Relaxed crystal structures

BaGa2GeS6 (P1), relaxed in r2SCAN:
{"group": "P1", "cell": {"a": 12.598, "b": 6.35, "c": 6.291, "alpha": 101.18, "beta": 100.23, "gamma": 99.32}, "sites": [["Ba", "1a", 0, 0, 0], ["Ba", "1a", 0.5492, 0.0356, 0.0176], ["Ge", "1a", 0.12, 0.4772, 0.6234], ["Ga", "1a", 0.6228, 0.4783, 0.6107], ["Ga", "1a", 0.2581, 0.6185, 0.2046], ["Ga", "1a", 0.7611, 0.6199, 0.2028], ["Ge", "1a", 0.3338, 0.207, 0.4722], ["Ga", "1a", 0.8294, 0.1943, 0.4725], ["S", "1a", 0.091, 0.5642, 0.2974], ["S", "1a", 0.5917, 0.5684, 0.2797], ["S", "1a", 0.1693, 0.1491, 0.5699], ["S", "1a", 0.6646, 0.143, 0.5668], ["S", "1a", 0.2317, 0.7451, 0.8857], ["S", "1a", 0.7362, 0.7469, 0.8853], ["S", "1a", 0.3074, 0.2858, 0.1423], ["S", "1a", 0.8103, 0.2881, 0.1424], ["S", "1a", 0.3935, 0.893, 0.4334], ["S", "1a", 0.8993, 0.885, 0.4369], ["S", "1a", 0.4601, 0.4344, 0.7429], ["S", "1a", 0.9673, 0.4315, 0.7526]]}
